Relaxed structures from a DFT study of Mg on Ga's site at the Ga core of the 30° Shockley partial in GaAs (F-43m)

They can include metastable forms and reference structures, such as a clean host or a free molecule. Learned potentials proposed many of the starting structures, and made any amorphous part.

The defect in the dipole's cell (As288Ga287Mg, net moment 1 μB), relaxed in r2SCAN:
576
Lattice="21.4436 -19.6645 0.9696 20.3312 19.6645 -0.8532 0 0 16.0337" pbc="T T T"
As 12.495 9.411 -0.367
Ga 28.721 10.226 -0.283
As 17.198 6.131 -0.185
Ga 26.454 6.941 -0.197
As 19.49 9.395 -0.165
As 26.426 9.39 -0.206
Ga 14.835 10.21 -0.231
Ga 21.805 10.208 -0.156
As 14.862 12.663 -0.207
As 21.913 2.85 -0.069
Ga 17.263 3.682 -0.118
Ga 24.216 3.671 -0.091
As 24.151 6.122 -0.149
Ga 19.517 6.942 -0.15
As 21.806 12.662 -0.123
Ga 17.188 13.489 -0.132
Ga 24.114 13.478 -0.149
As 24.139 15.933 -0.076
Ga 22.027 0.399 0.049
As 17.28 15.945 -0.034
Ga 19.597 16.777 -0.012
As 12.971 -0.454 0.142
Ga 15.216 0.416 0.054
Ga 26.842 -2.865 0.246
Ga 12.987 -2.914 0.287
As 31.659 -3.583 0.377
Ga 10.729 -6.302 0.471
Ga 31.629 -6.065 0.48
As 10.758 -3.893 0.476
As 8.392 -7.005 0.597
Ga 6.1 -2.9 0.72
Ga 34.047 -2.824 0.855
As 6.139 -0.426 0.86
Ga 3.901 0.443 0.966
As 41.211 -0.42 1.094
Ga 38.915 0.415 1.146
As 4.22 2.886 1.203
As 34.169 -0.364 1.267
Ga 6.581 3.689 1.266
As 6.637 6.146 1.367
Ga 34.487 3.773 1.521
As 34.524 6.209 1.544
Ga 8.983 6.933 1.555
Ga 11.332 10.257 1.612
As 11.428 2.811 1.682
As 32.194 2.997 1.684
As 13.69 6.132 1.718
Ga 29.904 7.005 1.684
As 29.89 9.442 1.699
As 9.583 -0.619 1.764
Ga 13.744 3.677 1.796
As 27.621 6.137 1.797
Ga 16.021 6.941 1.806
As 16.006 9.394 1.784
As 22.963 9.388 1.843
Ga 18.329 10.212 1.838
Ga 25.27 10.203 1.807
As 25.264 12.654 1.836
As 18.436 2.855 1.91
As 25.38 2.855 1.918
Ga 20.747 3.671 1.923
Ga 27.674 3.681 1.864
As 20.682 6.122 1.863
Ga 22.993 6.936 1.857
As 18.344 12.667 1.873
Ga 20.662 13.487 1.893
As 30.049 -0.411 1.973
Ga 25.517 0.402 2.022
As 20.723 15.943 1.981
Ga 23.033 16.775 1.961
As 16.28 -0.413 2.114
As 23.218 -0.421 2.054
Ga 11.766 0.398 2.075
Ga 18.58 0.408 2.072
As 18.73 -16.785 2.209
Ga 21.042 -15.956 2.175
As 21.037 -3.685 2.192
Ga 16.407 -2.865 2.216
Ga 23.348 -2.872 2.196
As 21.106 -13.5 2.251
Ga 16.5 -12.66 2.315
Ga 23.427 -12.683 2.26
As 16.501 -10.212 2.336
As 23.449 -10.227 2.288
Ga 18.811 -9.401 2.291
Ga 25.775 -9.414 2.33
As 25.767 -6.957 2.304
As 18.787 -6.949 2.274
Ga 21.099 -6.137 2.257
As 14.115 -3.701 2.307
As 28.053 -3.68 2.281
Ga 30.382 -2.832 2.304
Ga 14.155 -6.154 2.353
Ga 28.095 -6.138 2.372
Ga 9.557 -3.007 2.408
Ga 32.184 0.649 2.372
As 30.451 -10.256 2.48
Ga 11.875 -9.434 2.47
As 11.86 -6.993 2.497
As 32.796 -6.932 2.526
Ga 7.234 -6.2 2.617
Ga 35.142 -6.152 2.749
As 7.253 -3.756 2.669
Ga 7.493 0.416 2.746
As 35.197 -3.693 2.854
Ga 37.553 -2.893 2.936
As 2.829 -0.423 2.973
Ga 0.542 0.421 3.03
As 37.789 -0.435 3.143
Ga 35.507 0.369 3.233
As 7.796 2.829 3.258
As 35.618 2.861 3.462
Ga 10.17 3.589 3.607
As 10.165 6.073 3.592
Ga 33.376 7.002 3.567
As 12.496 9.406 3.645
Ga 31.083 3.848 3.698
As 31.051 6.263 3.686
Ga 12.494 6.932 3.697
Ga 28.735 10.226 3.725
As 14.928 2.854 3.845
As 17.194 6.118 3.824
Ga 26.464 6.949 3.807
As 19.493 9.391 3.843
As 26.432 9.4 3.802
Ga 14.831 10.215 3.772
As 14.851 12.676 3.797
As 21.919 2.854 3.939
As 28.843 2.86 3.85
Ga 17.256 3.667 3.894
Ga 24.221 3.671 3.916
As 24.16 6.125 3.859
Ga 19.514 6.937 3.859
Ga 21.809 10.209 3.851
As 21.821 12.665 3.883
Ga 17.182 13.486 3.879
Ga 24.132 13.488 3.858
As 24.19 15.947 3.93
Ga 28.917 0.379 3.997
As 17.24 15.943 3.973
Ga 19.567 16.773 3.994
As 19.771 -0.416 4.068
As 26.632 -0.425 4.065
Ga 15.058 0.412 4.087
Ga 22.067 0.404 4.051
As 22.183 -16.782 4.172
Ga 17.58 -15.959 4.231
Ga 24.512 -15.952 4.183
As 17.573 -3.687 4.217
As 24.53 -3.692 4.218
Ga 19.873 -2.868 4.185
As 12.733 -0.433 4.198
As 17.64 -13.5 4.3
As 24.584 -13.497 4.268
Ga 19.951 -12.68 4.263
Ga 26.916 -12.684 4.331
As 19.965 -10.224 4.292
As 26.951 -10.223 4.349
Ga 22.282 -9.41 4.288
As 15.326 -6.959 4.341
As 22.264 -6.955 4.27
Ga 17.629 -6.138 4.28
Ga 24.586 -6.146 4.293
Ga 12.939 -2.881 4.3
Ga 26.851 -2.872 4.251
As 13.047 -10.23 4.442
Ga 15.349 -9.406 4.353
As 29.3 -6.933 4.404
As 31.66 -3.585 4.392
Ga 29.287 -9.407 4.457
Ga 10.669 -6.137 4.488
Ga 31.634 -6.069 4.494
As 10.636 -3.658 4.501
As 8.384 -6.991 4.607
Ga 6.174 -2.901 4.723
Ga 34.044 -2.854 4.847
As 6.413 -0.437 4.817
Ga 4.085 0.418 4.937
Ga 32.258 0.646 4.865
As 41.153 -0.425 5.127
Ga 38.867 0.414 5.198
As 4.248 2.874 5.201
As 34.381 -0.434 5.266
Ga 6.596 3.678 5.259
As 6.647 6.139 5.364
Ga 34.515 3.759 5.484
As 34.535 6.199 5.545
As 32.234 2.973 5.643
Ga 8.987 6.931 5.556
Ga 11.33 10.255 5.622
As 11.385 2.786 5.713
As 13.678 6.112 5.732
Ga 29.904 7.003 5.717
As 29.89 9.441 5.72
Ga 13.724 3.651 5.814
Ga 27.674 3.684 5.835
As 27.618 6.139 5.806
Ga 16.013 6.927 5.809
As 16.004 9.381 5.781
Ga 18.327 10.205 5.843
Ga 25.268 10.199 5.816
As 18.44 2.856 5.918
As 25.38 2.855 5.927
Ga 20.75 3.672 5.93
As 20.682 6.123 5.871
Ga 22.993 6.936 5.861
As 22.961 9.387 5.853
As 25.258 12.648 5.851
As 18.348 12.661 5.874
Ga 20.665 13.484 5.894
Ga 23.039 16.78 5.949
As 30.252 -0.356 5.965
Ga 18.596 0.408 6.044
As 20.728 15.941 5.97
As 16.303 -0.419 6.061
As 23.206 -0.422 6.084
Ga 25.501 0.402 6.061
As 18.717 -16.786 6.22
Ga 21.033 -15.954 6.187
As 21.034 -3.686 6.202
Ga 16.409 -2.87 6.21
Ga 23.343 -2.874 6.198
As 21.101 -13.499 6.26
Ga 16.506 -12.661 6.319
Ga 23.421 -12.676 6.27
As 16.503 -10.213 6.348
As 23.449 -10.221 6.296
Ga 18.812 -9.402 6.301
Ga 25.777 -9.408 6.341
As 18.785 -6.95 6.287
As 25.774 -6.949 6.311
Ga 14.16 -6.157 6.346
Ga 21.097 -6.139 6.267
As 14.117 -3.706 6.285
As 28.074 -3.662 6.285
Ga 30.407 -2.797 6.32
Ga 11.625 0.387 6.272
Ga 11.874 -9.435 6.444
As 11.863 -6.996 6.438
Ga 28.105 -6.125 6.38
As 30.451 -10.259 6.487
As 32.791 -6.934 6.54
Ga 7.227 -6.211 6.636
Ga 9.524 -3.005 6.627
As 7.227 -3.771 6.717
Ga 35.137 -6.158 6.768
As 35.179 -3.698 6.853
As 2.869 -0.417 6.914
Ga 7.348 0.436 6.947
Ga 37.531 -2.887 6.957
Ga 0.577 0.42 6.993
As 37.713 -0.422 7.2
As 9.515 -0.612 7.255
Ga 35.424 0.447 7.314
As 7.757 2.854 7.287
As 35.605 2.905 7.477
Ga 10.147 3.605 7.63
As 10.154 6.081 7.603
Ga 33.374 7.006 7.565
Ga 31.09 3.725 7.676
As 31.076 6.179 7.687
Ga 12.488 6.933 7.705
As 12.495 9.403 7.652
Ga 28.721 10.227 7.732
As 17.196 6.132 7.834
Ga 26.454 6.94 7.815
As 26.425 9.39 7.81
Ga 14.836 10.197 7.77
As 14.866 12.645 7.789
Ga 29.033 0.444 7.943
As 14.949 2.854 7.852
As 21.914 2.851 7.948
As 28.82 2.885 7.853
Ga 17.262 3.683 7.9
Ga 24.216 3.671 7.922
As 24.151 6.122 7.868
Ga 19.516 6.943 7.867
As 19.489 9.395 7.854
Ga 21.804 10.208 7.86
As 21.806 12.662 7.895
Ga 17.189 13.484 7.879
Ga 24.114 13.478 7.868
As 24.139 15.932 7.942
As 17.27 15.94 7.962
Ga 19.591 16.773 7.99
As 19.727 -0.416 8.083
As 26.725 -0.413 8.054
Ga 15.215 0.416 8.07
Ga 22.029 0.399 8.066
As 22.193 -16.784 8.171
Ga 17.586 -15.956 8.247
Ga 24.521 -15.955 8.181
As 17.559 -3.683 8.228
As 24.524 -3.687 8.217
Ga 19.864 -2.866 8.194
Ga 26.839 -2.868 8.238
As 12.969 -0.454 8.159
As 17.64 -13.498 8.31
As 24.587 -13.501 8.267
Ga 19.951 -12.68 8.275
Ga 26.921 -12.696 8.332
As 19.967 -10.224 8.3
Ga 22.283 -9.409 8.298
As 22.267 -6.954 8.276
Ga 17.618 -6.136 8.289
Ga 24.588 -6.143 8.297
Ga 12.987 -2.914 8.305
As 13.027 -10.212 8.447
As 26.95 -10.232 8.355
Ga 15.338 -9.405 8.36
As 15.311 -6.954 8.352
As 29.293 -6.94 8.413
As 31.636 -3.589 8.411
Ga 29.284 -9.414 8.465
Ga 10.728 -6.3 8.488
Ga 31.626 -6.075 8.511
As 10.758 -3.892 8.495
As 8.392 -7.005 8.614
Ga 6.1 -2.899 8.738
Ga 34.024 -2.875 8.87
As 6.139 -0.426 8.877
Ga 3.9 0.442 8.983
As 41.22 -0.426 9.117
Ga 38.927 0.407 9.186
As 4.218 2.884 9.22
As 34.227 -0.408 9.296
Ga 6.58 3.686 9.283
As 6.635 6.142 9.384
Ga 34.516 3.772 9.516
As 34.528 6.208 9.55
Ga 8.981 6.929 9.571
Ga 11.328 10.256 9.628
As 11.428 2.811 9.699
As 32.211 3.012 9.718
As 13.689 6.132 9.737
Ga 29.905 7.003 9.69
As 29.89 9.44 9.713
As 9.582 -0.619 9.781
Ga 13.743 3.678 9.814
As 27.62 6.14 9.811
Ga 16.018 6.948 9.823
As 16 9.401 9.801
Ga 25.269 10.204 9.823
As 18.434 2.857 9.928
As 25.379 2.854 9.931
Ga 20.746 3.672 9.939
Ga 27.669 3.687 9.867
As 20.68 6.124 9.88
Ga 22.991 6.938 9.872
As 22.961 9.39 9.861
Ga 18.324 10.216 9.854
As 18.338 12.671 9.891
As 25.263 12.654 9.853
Ga 20.656 13.488 9.909
As 30.07 -0.429 10.041
Ga 25.524 0.402 10.034
As 20.711 15.943 9.994
Ga 23.024 16.774 9.976
As 16.279 -0.413 10.13
As 23.223 -0.421 10.068
Ga 11.765 0.399 10.092
Ga 18.578 0.409 10.087
As 18.733 -16.79 10.225
Ga 21.044 -15.958 10.192
As 21.04 -3.685 10.206
Ga 16.409 -2.865 10.233
Ga 23.351 -2.872 10.207
Ga 32.226 0.64 10.23
As 21.105 -13.503 10.268
Ga 16.505 -12.661 10.328
Ga 23.425 -12.686 10.277
As 23.445 -10.23 10.304
Ga 18.812 -9.401 10.307
Ga 25.769 -9.42 10.346
As 25.757 -6.964 10.319
As 18.788 -6.949 10.29
Ga 21.1 -6.137 10.273
As 14.116 -3.701 10.324
As 28.003 -3.69 10.276
Ga 30.323 -2.885 10.338
As 16.502 -10.212 10.351
Ga 14.155 -6.154 10.369
Ga 28.082 -6.149 10.388
Ga 9.556 -3.006 10.425
As 30.448 -10.263 10.498
Ga 11.875 -9.434 10.484
As 11.861 -6.993 10.513
As 32.796 -6.939 10.547
Ga 7.232 -6.199 10.633
Ga 35.155 -6.16 10.737
As 7.252 -3.755 10.687
As 35.208 -3.741 10.814
Ga 7.492 0.416 10.764
Ga 37.525 -2.92 10.931
As 2.83 -0.425 10.993
Ga 0.544 0.417 11.054
As 37.778 -0.451 11.166
Ga 35.52 0.419 11.277
As 7.796 2.829 11.276
As 35.637 2.895 11.47
Ga 10.17 3.59 11.624
As 10.164 6.074 11.609
Ga 33.382 7 11.578
Ga 31.053 3.862 11.708
As 31.05 6.272 11.697
Ga 12.493 6.937 11.715
As 12.495 9.41 11.662
Ga 28.734 10.227 11.738
As 17.191 6.125 11.843
Ga 26.461 6.952 11.822
As 26.431 9.402 11.817
Ga 14.827 10.232 11.793
As 14.841 12.69 11.818
As 14.928 2.856 11.862
As 28.823 2.875 11.868
Ga 17.255 3.672 11.912
Ga 24.218 3.673 11.93
As 24.158 6.126 11.874
Ga 19.512 6.941 11.876
As 19.489 9.395 11.861
Ga 21.805 10.212 11.869
As 21.816 12.668 11.901
Ga 17.171 13.495 11.897
Ga 24.128 13.488 11.875
As 24.183 15.947 11.947
Ga 28.905 0.407 12.028
As 21.917 2.853 11.953
As 17.223 15.951 11.99
Ga 19.55 16.77 12.009
As 19.768 -0.417 12.082
As 26.631 -0.426 12.082
Ga 15.058 0.413 12.104
Ga 22.063 0.403 12.062
As 22.181 -16.786 12.191
Ga 24.509 -15.956 12.201
Ga 17.601 -15.945 12.248
As 17.576 -3.687 12.234
As 24.522 -3.693 12.236
Ga 19.877 -2.868 12.202
As 12.733 -0.433 12.215
As 17.646 -13.49 12.317
As 24.578 -13.503 12.285
Ga 19.956 -12.675 12.281
Ga 26.909 -12.694 12.348
As 19.966 -10.22 12.309
Ga 22.282 -9.409 12.306
As 22.263 -6.955 12.287
Ga 17.63 -6.139 12.296
Ga 24.583 -6.147 12.31
Ga 12.94 -2.881 12.316
Ga 26.841 -2.876 12.268
As 26.937 -10.238 12.366
Ga 15.349 -9.406 12.368
As 15.326 -6.959 12.357
As 29.27 -6.967 12.419
As 31.531 -3.639 12.357
As 13.048 -10.232 12.455
Ga 29.269 -9.428 12.474
Ga 10.67 -6.137 12.505
Ga 31.584 -6.087 12.497
As 10.637 -3.658 12.517
As 8.383 -6.99 12.622
Ga 6.169 -2.901 12.739
As 6.415 -0.437 12.834
Mg 33.951 -2.864 12.857
Ga 4.087 0.416 12.955
As 41.147 -0.427 13.146
Ga 32.233 0.688 13.093
Ga 38.857 0.408 13.22
As 4.248 2.873 13.219
As 34.37 -0.36 13.286
Ga 6.596 3.678 13.277
As 6.647 6.139 13.381
Ga 34.525 3.768 13.501
As 34.533 6.207 13.563
Ga 8.988 6.933 13.574
Ga 11.331 10.273 13.635
As 11.386 2.788 13.73
As 32.212 3.037 13.665
As 13.678 6.116 13.749
Ga 29.899 7.011 13.732
As 29.889 9.446 13.733
Ga 13.724 3.654 13.832
As 27.614 6.145 13.822
Ga 16.011 6.938 13.829
As 15.998 9.394 13.804
Ga 25.267 10.199 13.833
As 18.44 2.856 13.933
As 25.371 2.854 13.942
Ga 20.75 3.672 13.946
Ga 27.659 3.693 13.862
As 20.682 6.123 13.886
Ga 22.993 6.936 13.878
As 22.96 9.387 13.868
Ga 18.323 10.211 13.862
As 25.257 12.648 13.867
As 18.341 12.667 13.892
Ga 20.66 13.487 13.913
As 30.204 -0.378 13.991
As 20.717 15.944 13.989
Ga 23.031 16.78 13.967
As 16.304 -0.419 14.077
As 23.193 -0.424 14.095
Ga 18.596 0.408 14.059
Ga 25.483 0.401 14.073
As 18.716 -16.787 14.24
Ga 21.031 -15.956 14.205
As 21.035 -3.687 14.222
Ga 16.41 -2.87 14.226
Ga 23.346 -2.875 14.222
As 21.101 -13.499 14.279
Ga 16.507 -12.657 14.337
Ga 23.42 -12.678 14.288
As 23.446 -10.222 14.314
Ga 18.812 -9.4 14.319
As 25.767 -6.953 14.331
As 18.785 -6.949 14.305
Ga 21.098 -6.139 14.286
As 14.118 -3.706 14.301
As 28.041 -3.668 14.316
Ga 30.374 -2.84 14.311
Ga 11.626 0.388 14.289
As 16.503 -10.209 14.365
Ga 25.773 -9.411 14.359
Ga 14.16 -6.157 14.363
Ga 28.097 -6.132 14.398
As 30.453 -10.257 14.503
Ga 11.875 -9.438 14.46
As 11.864 -6.998 14.454
As 32.796 -6.917 14.545
Ga 9.523 -3.005 14.643
Ga 7.227 -6.212 14.652
As 7.226 -3.772 14.733
Ga 35.146 -6.116 14.804
As 35.224 -3.678 14.93
As 2.868 -0.417 14.931
Ga 37.53 -2.892 15.004
Ga 0.577 0.42 15.007
Ga 7.35 0.436 14.964
As 37.672 -0.413 15.209
As 9.516 -0.612 15.272
Ga 35.385 0.518 15.339
As 7.758 2.855 15.304
As 35.605 2.952 15.515
Ga 10.148 3.607 15.647
As 10.155 6.084 15.621
Ga 33.372 7.005 15.589
Ga 31.065 3.751 15.724
As 31.067 6.198 15.704
Ga 12.489 6.939 15.722
As 14.95 2.854 15.868
As 28.805 2.886 15.868
Ga 28.986 0.441 15.966
As 19.726 -0.416 16.1
As 26.691 -0.414 16.062
As 22.193 -16.784 16.189
Ga 24.521 -15.955 16.198
As 17.559 -3.683 16.245
As 24.526 -3.687 16.247
Ga 19.864 -2.867 16.212
Ga 17.591 -15.939 16.265
As 17.642 -13.486 16.328
As 24.588 -13.5 16.284
Ga 19.954 -12.674 16.292
Ga 26.922 -12.694 16.349
As 19.969 -10.22 16.318
Ga 22.284 -9.407 16.316
As 22.268 -6.953 16.296
Ga 17.618 -6.136 16.307
Ga 24.588 -6.142 16.319
As 26.952 -10.23 16.372
Ga 15.337 -9.405 16.379
As 15.311 -6.954 16.369
As 29.296 -6.936 16.43
As 13.027 -10.212 16.465
Ga 29.285 -9.41 16.479
